Relaxed structures: Ga3Ag on amorphous SiO2

The learned potential PET-MAD made the oxide and the electrode by melting and quenching. DFT then relaxed the atoms toward forces of 0.1 eV/Å.

A periodic stack of oxide and electrode (Ag16Ga49O68Si34), relaxed in r2SCAN:
167
Lattice="10.5 0 0 0 10.5 0 0 0 25.0397" pbc="T T T"
Si 6.409 4.828 0.258
Si 3.666 5.955 0.4
O 8.812 2.604 0.463
O 2.801 4.62 0.785
O 5.173 5.644 0.845
Si 3.866 0.263 0.893
Si 0.17 7.119 0.918
O 5.212 9.821 0.852
O 7.796 9.994 0.924
O 0.452 5.53 1.024
O 9.053 7.285 0.971
O 3.217 7.268 1.197
O 2.584 9.844 1.226
O 0.75 2.851 1.268
O 7.599 4.983 1.354
Si 1.397 4.335 1.543
Si 9.76 2.348 1.752
O 3.972 1.414 2.044
Si 8.217 6.331 1.984
Si 2.496 8.445 2.016
O 0.933 7.979 2.083
O 9.62 0.782 2.261
Si 8.124 0.087 2.391
O 7.179 1.366 2.659
O 7.018 7.17 2.662
O 9.28 3.317 2.954
O 9.344 6.032 3.093
O 1.507 4.372 3.16
O 5.482 3.23 3.384
O 3.288 8.764 3.414
Si 4.285 2.065 3.512
O 7.781 9.498 3.567
O 3.286 6.264 3.854
Si 6.589 2.124 3.958
Si 7.136 8.046 4.017
O 2.913 2.467 4.272
Si 3.97 7.678 4.425
O 5.319 1.162 4.472
Si 1.704 3.522 4.534
Si 9.267 3.345 4.575
O 5.576 7.987 4.596
Si 9.491 6.29 4.674
O 7.846 2.553 4.919
O 0.561 6.704 4.94
O 0.286 2.801 4.959
O 8.278 7.363 5.006
Si 2.14 6.242 5.093
O 9.154 4.809 5.277
O 2.1 4.691 5.615
O 3.033 7.479 5.808
Ga 4.608 1.054 7.575
Ga 6.287 9.712 7.887
Ga 2.465 0.028 8.184
Ga 5.068 3.418 8.32
Ga 0.323 6.942 8.326
Ga 0.323 1.19 8.582
Ga 9.232 5.134 8.645
Ga 3.965 5.678 8.61
Ag 8.165 7.782 8.574
Ga 2.63 8.007 8.578
Ga 8.642 0.005 8.729
Ga 6.711 5.46 8.681
Ag 8.783 2.721 9.201
Ag 0.965 3.707 9.21
Ag 5.385 7.757 9.225
Ga 6.552 1.373 9.388
Ga 10.017 8.876 10.146
Ga 4.532 10.162 10.156
Ga 2.549 1.699 10.301
Ga 1.715 5.948 10.373
Ag 3.544 4.037 10.644
Ga 6.215 3.354 10.933
Ag 9.579 6.431 11.03
Ga 1.806 9.551 11.027
Ga 7.262 8.129 11.233
Ga 3.602 7.569 11.251
Ga 10.386 2.075 11.393
Ag 5.679 5.859 11.362
Ga 8.715 0.058 11.735
Ga 8.508 4.136 11.71
Ag 4.475 1.944 12.395
Ga 0.734 4.359 12.365
Ga 6.211 10.259 12.41
Ga 1.935 1.301 12.899
Ag 1.343 6.95 12.895
Ag 3.765 9.665 12.997
Ag 7.314 2.074 13.115
Ga 9.447 8.277 13.142
Ga 7.68 6.234 13.188
Ga 3.856 4.496 13.263
Ga 5.014 7.222 13.55
Ga 1.135 9.468 13.789
Ag 9.853 0.957 13.94
Ga 9.002 3.906 14.335
Ga 1.087 3.006 14.79
Ga 0.466 5.736 14.995
Ga 5.162 1.889 15.056
Ga 3.069 6.254 15.101
Ag 7.458 8.177 15.233
Ga 5.317 9.706 15.312
Ga 7.595 0.405 15.58
Ga 2.87 9.127 15.671
Ag 5.058 4.467 15.809
Ga 7.442 5.6 15.873
Ga 9.664 9.3 15.904
Ga 7.243 2.987 16.074
Ga 3.031 1.714 16.348
Ga 5.322 7.098 16.382
Ga 1.074 0.241 16.456
Ag 9.642 1.984 16.543
Ga 2.558 4.129 16.686
Ag 9.519 6.941 16.868
Ga 9.321 4.395 17.382
Ga 3.044 7.485 17.584
Ga 1.16 5.769 17.866
O 7.346 9.84 19.202
O 9.241 1.201 19.499
O 1.621 1.51 19.678
O 6.524 6.999 19.66
O 6.801 2.026 19.906
O 4.245 2.244 19.903
Si 7.767 0.727 20.04
Si 6.892 8.522 20.095
O 1.184 5.439 20.201
Si 0.097 1.583 20.297
O 5.687 4.474 20.33
Si 5.586 2.862 20.592
Si 2.894 1.831 20.678
O 10.425 3.115 20.897
Si 6.321 5.874 20.881
O 5.828 9.215 21.172
Si 1.14 4.124 21.269
O 8.039 8.358 21.29
O 0.169 0.45 21.426
O 2.939 7.02 21.432
O 2.441 3.194 21.46
O 7.755 5.433 21.536
Si 1.443 6.473 21.498
O 7.746 0.374 21.66
O 3.225 0.638 21.726
O 0.487 7.717 21.843
O 5.397 6.65 21.985
O 5.439 2.61 22.211
Si 7.152 9.432 22.177
O 1.171 5.195 22.517
Si 4.026 7.279 22.607
Si 0.129 0.256 23.004
O 7.81 2.624 23.067
Si 8.313 5.525 23.062
O 3.854 8.859 23.062
Si 3.119 10.326 23.128
Si 10.182 7.972 23.239
O 8.982 6.943 23.306
O 9.631 9.51 23.34
O 1.55 10.181 23.475
O 10.267 1.714 23.613
Si 6.3 2.4 23.567
O 9.403 4.395 23.557
O 6.83 9.068 23.712
Si 9.14 2.835 23.934
O 3.645 6.331 23.867
O 6.983 5.506 23.962
O 6.292 0.939 24.2
O 3.666 0.737 24.381
O 0.652 7.67 24.51
O 5.918 3.36 24.822
Si 6.531 10.06 24.972

A periodic stack of oxide and electrode (Ag16Ga49O68Si34), relaxed in r2SCAN:
167
Lattice="10.5 0 0 0 10.5 0 0 0 26.948" pbc="T T T"
O 6.181 7.007 0.175
O 4.618 4.859 0.432
Si 2.821 7.981 0.531
Si 4.495 3.304 0.857
O 8.678 3.452 0.944
O 6.012 2.75 0.985
Si 10.059 4.326 1.032
Si 5.178 6.203 1.142
O 6.515 9.494 1.155
O 0.891 3.45 1.327
O 3.925 7.188 1.409
O 2.1 9.045 1.496
Si 7.45 2.732 1.743
O 7.856 1.183 1.941
O 1.786 1.125 2.008
O 3.505 3.196 2.145
O 9.837 5.368 2.249
Si 1.95 2.703 2.295
Si 7.285 10.232 2.366
O 6.024 5.78 2.458
Si 1.854 10.141 2.639
O 8.499 9.26 2.769
O 7.165 3.471 3.165
O 0.486 9.772 3.387
O 6.279 10.445 3.613
Si 6.694 4.939 3.675
O 1.6 3.056 3.83
Si 9.624 5.845 3.776
Si 9.68 8.961 3.823
O 3.031 10.166 3.75
O 9.991 7.4 3.869
O 8.062 5.642 4.212
O 4.114 7.071 4.376
O 0.199 5.106 4.738
O 5.523 4.811 4.811
O 9.83 1.478 4.864
Si 1.417 4.098 5.051
Si 6.032 10.415 5.208
O 2.843 4.83 5.334
Si 4.221 5.675 5.267
O 9.2 9.435 5.3
Si 3.155 10.459 5.337
O 4.621 0.674 5.543
Si 4.442 7.97 5.733
O 5.814 8.85 5.659
Si 8.948 0.444 5.829
O 7.331 0.606 5.941
O 1.877 0.776 5.874
Si 0.498 1.618 6.057
O 3.243 9.007 6.084
O 0.942 3.156 6.301
O 4.507 6.587 6.639
O 9.947 0.843 7.106
Ga 6.692 4.631 8.792
Ga 3.989 1.89 8.96
Ga 6.435 2.062 8.965
Ga 6.54 7.053 9.143
Ga 3.925 9.711 9.22
Ga 6.358 9.851 9.333
Ag 1.843 0.577 9.461
Ag 8.487 0.688 9.679
Ag 2.069 3.382 9.657
Ga 4.343 4.566 9.842
Ga 8.373 3.288 10.162
Ga 8.383 8.473 10.173
Ga 4.255 7.219 10.287
Ga 10.496 4.672 10.47
Ga 0.065 2.03 10.554
Ga 10.453 9.847 10.7
Ga 0.05 7.193 10.785
Ag 2.194 8.63 10.943
Ag 8.161 5.862 11.06
Ag 2.29 5.739 11.171
Ga 5.052 1.503 11.536
Ag 6.228 3.807 11.727
Ga 6.415 7.765 11.938
Ga 4.549 9.626 11.927
Ga 3.475 3.548 12.341
Ag 8.05 9.77 12.546
Ga 2.115 1.245 12.682
Ga 9.904 1.19 12.934
Ag 9.06 3.877 12.863
Ga 7.161 1.763 13.276
Ga 6.979 5.747 13.528
Ga 1.891 6.908 13.683
Ga 9.608 6.485 13.757
Ga 4.525 7.079 13.824
Ag 2.75 9.394 13.791
Ga 0.033 8.905 13.868
Ga 0.926 4.583 14.054
Ag 5.741 9.88 14.282
Ga 4.817 4.435 14.449
Ga 7.561 7.97 14.751
Ga 2.736 2.984 14.937
Ag 0.931 0.666 15.126
Ga 9.741 2.796 15.143
Ag 8.438 0.092 15.241
Ga 7.257 3.859 15.225
Ga 3.707 0.535 15.662
Ga 5.934 1.753 15.704
Ga 4.709 8.27 16.282
Ga 10.313 6.475 16.763
Ag 2.343 7.322 16.77
Ga 2.06 4.72 16.977
Ga 4.521 5.599 16.971
Ga 0.474 9.123 17.019
Ga 8.435 8.864 17.339
Ga 6.713 6.935 17.355
Ga 10.332 3.655 17.519
Ga 8.175 4.931 17.451
Ga 10.117 1.045 17.635
Ga 2.135 1.649 17.752
Ga 7.617 0.799 17.934
Ga 3.095 9.585 17.997
Ga 6.605 3.096 18.156
Ag 4.025 3.457 18.206
Ga 4.817 1.065 18.377
Ag 5.981 9.295 18.355
O 9.935 7.239 19.884
O 0.248 1.854 20.556
O 10.256 4.62 20.753
O 0.982 9.611 20.856
Si 10.423 8.354 21.027
Si 9.738 6.111 21.114
Si 10.117 3.124 21.393
Si 0.872 0.644 21.493
O 9.038 9.034 21.529
O 8.563 2.801 21.594
O 8.227 6.005 21.721
O 2.202 1.375 22.112
O 0.188 7.086 22.088
O 5.992 2.629 22.212
O 3.074 6.693 22.347
O 7.639 0.437 22.467
Si 7.489 2.025 22.502
O 5.877 7.156 22.473
O 10.311 0.46 22.72
O 0.423 3.173 22.811
O 2.845 4.072 22.776
Si 8.958 10.066 22.762
Si 7.171 6.27 22.934
Si 1.966 2.72 23.05
Si 4.408 7.234 23.166
O 6.507 4.924 23.502
Si 2.812 5.527 23.515
Si 6.111 3.396 23.682
O 4.178 8.731 23.715
O 7.49 2.573 24.064
O 7.942 6.957 24.17
O 8.932 9.371 24.192
O 4.162 6.061 24.325
O 2.327 2.272 24.556
O 4.853 3.105 24.613
O 1.574 5.546 24.561
O 4.248 0.519 24.957
Si 8.883 7.977 24.991
Si 4.449 9.438 25.142
Si 3.79 2.032 25.202
O 10.348 7.369 25.195
O 5.976 9.142 25.574
Si 0.777 6.214 25.818
O 3.468 8.828 26.264
O 8.284 8.317 26.454
O 10.355 5.119 26.593
O 3.7 2.374 26.759
Si 6.733 8.497 26.847
O 1.786 6.894 26.882

A periodic stack of oxide and electrode (Ag16Ga49O68Si34), relaxed in r2SCAN:
167
Lattice="10.5 0 0 0 10.5 0 0 0 27.6769" pbc="T T T"
O 5.244 1.563 0.138
O 8.185 8.41 0.81
Si 9.577 7.579 0.902
O 3.172 0.311 1.129
Si 6.698 8.95 1.07
O 0.056 8.67 1.541
Si 5.807 1.387 1.639
O 6.574 10.465 1.725
O 9.814 6.23 1.801
O 6.146 7.813 2.055
O 6.436 2.815 2.195
O 0.994 0.368 2.3
O 1.959 6.06 2.381
O 4.152 4.431 2.46
Si 2.575 0.714 2.621
O 4.5 1.661 2.697
Si 0.025 9.704 2.761
Si 0.425 5.678 2.869
Si 5.052 3.215 3.041
O 0.378 4.068 3.066
Si 3.32 5.659 3.182
O 9.065 10.301 3.241
O 2.157 2.154 3.341
O 4.346 6.861 3.495
Si 5.862 7.416 3.567
O 3.132 10.102 3.696
Si 0.819 2.818 4.014
O 0.611 8.963 4.072
O 9.941 1.999 4.291
O 0.07 6.308 4.313
O 6.868 6.332 4.293
O 6.077 8.764 4.451
Si 8.976 0.726 4.6
O 5.253 3.489 4.594
O 2.798 5.224 4.626
O 7.425 1.133 4.987
Si 3.41 10.087 5.298
O 4.542 0.781 5.439
O 1.377 3.227 5.497
Si 0.506 9.371 5.633
O 9.719 10.374 5.797
Si 2.254 4.509 5.948
Si 7.215 6.172 5.898
Si 10.423 6.438 5.914
Si 6.089 1.004 5.977
O 4.145 8.813 6.05
O 1.923 10.119 6.01
Si 5.782 8.765 6.061
Si 5.24 3.751 6.2
O 8.822 6.068 6.203
O 0.215 7.968 6.404
O 6.36 4.904 6.46
O 1.114 5.513 6.606
O 3.694 4.097 6.686
O 6.532 7.463 6.654
O 5.899 2.384 6.821
O 6.376 10.104 6.767
Ag 7.335 4.532 9.204
Ga 10.204 4.928 9.683
Ga 6.12 6.967 9.732
Ga 2.476 10.395 9.835
Ag 6.096 2.075 10.037
Ga 3.33 2.385 9.992
Ga 4.846 4.481 10.041
Ga 1.643 7.769 9.968
Ga 8.675 2.491 10.093
Ga 5 9.469 10.182
Ga 7.736 10.349 10.256
Ga 10.419 0.524 10.392
Ag 2.265 5.026 10.51
Ga 8.446 6.334 10.75
Ag 9.673 8.572 10.668
Ga 0.931 2.823 10.804
Ga 3.85 6.962 11.045
Ga 6.22 5.524 12.125
Ag 0.447 6.498 12.097
Ga 3.4 0.632 12.229
Ag 7.276 8.241 12.16
Ga 1.296 9.323 12.23
Ga 9.447 4.221 12.285
Ga 5.084 2.96 12.381
Ag 6.12 0.348 12.473
Ag 9.053 0.019 12.834
Ga 7.752 2.408 12.93
Ga 4.694 8.64 13.028
Ga 3.361 4.936 13.133
Ga 0.291 1.958 13.406
Ga 2.987 2.376 14.026
Ga 0.975 4.529 14.124
Ga 9.243 7.463 14.127
Ga 1.414 7.268 14.433
Ga 6.422 4.188 14.47
Ga 6.656 6.803 14.551
Ag 2.681 9.719 14.612
Ga 3.944 6.893 14.711
Ga 10.461 9.647 14.824
Ag 8.905 5.021 14.93
Ag 7.404 9.325 14.875
Ga 5.073 0.066 15.312
Ga 7.352 1.37 15.342
Ga 1.179 1.275 15.896
Ga 9.494 2.649 15.852
Ga 5.041 2.688 15.955
Ga 2.616 3.273 16.448
Ga 0.915 5.26 16.902
Ga 5.034 6.898 17.106
Ga 9.976 7.433 17.203
Ga 7.655 6.493 17.285
Ga 2.33 7.397 17.33
Ag 3.811 9.488 17.371
Ag 0.881 9.607 17.411
Ga 6.538 8.91 17.529
Ga 8.752 10.113 17.732
Ag 9.117 4.331 17.902
Ag 6.196 4.441 17.88
Ga 7.647 2.14 18.108
Ga 3.482 5.244 18.217
Ga 5.583 0.723 18.307
Ga 2.375 1.014 18.428
Ga 10.231 1.67 18.437
Ga 4.182 2.797 18.721
Ag 1.381 3.565 18.955
O 9.499 8.835 20.257
O 1.884 8.022 20.817
O 7.449 7.295 21.059
Si 0.445 8.718 21.118
O 4.694 7.814 21.302
O 0.819 10.275 21.333
O 3.104 5.808 21.508
Si 8.633 8.299 21.572
O 5.675 5.387 21.744
Si 3.126 7.42 21.681
Si 6.032 6.983 21.818
O 1.433 2.142 22.231
O 10.096 7.892 22.293
O 3.707 3.49 22.433
Si 4.226 5.012 22.39
Si 0.94 0.664 22.649
O 7.899 9.245 22.697
Si 2.278 3.174 23.149
O 2.896 7.737 23.268
O 6.295 7.372 23.376
O 1.415 4.519 23.486
O 10.105 0.606 23.629
O 1.857 10.413 23.805
O 4.258 5.618 23.907
Si 7.187 8.569 24.015
O 2.58 2.468 24.562
Si 3.449 6.881 24.552
O 10.304 6.2 24.792
Si 0.557 10.451 24.83
Si 1.069 5.191 24.943
O 6.184 9.528 24.858
O 8.309 7.939 25
O 0.167 8.979 25.348
O 2.269 6.184 25.418
Si 9.809 7.588 25.503
O 4.276 7.841 25.546
Si 1.706 2.448 25.926
O 0.748 1.111 25.963
O 0.933 3.899 25.971
Si 5.058 9.185 25.999
O 3.987 10.387 26.268
O 2.796 2.224 27.09
O 9.902 7.193 27.061
O 5.845 8.925 27.386
Si 3.761 0.977 27.46
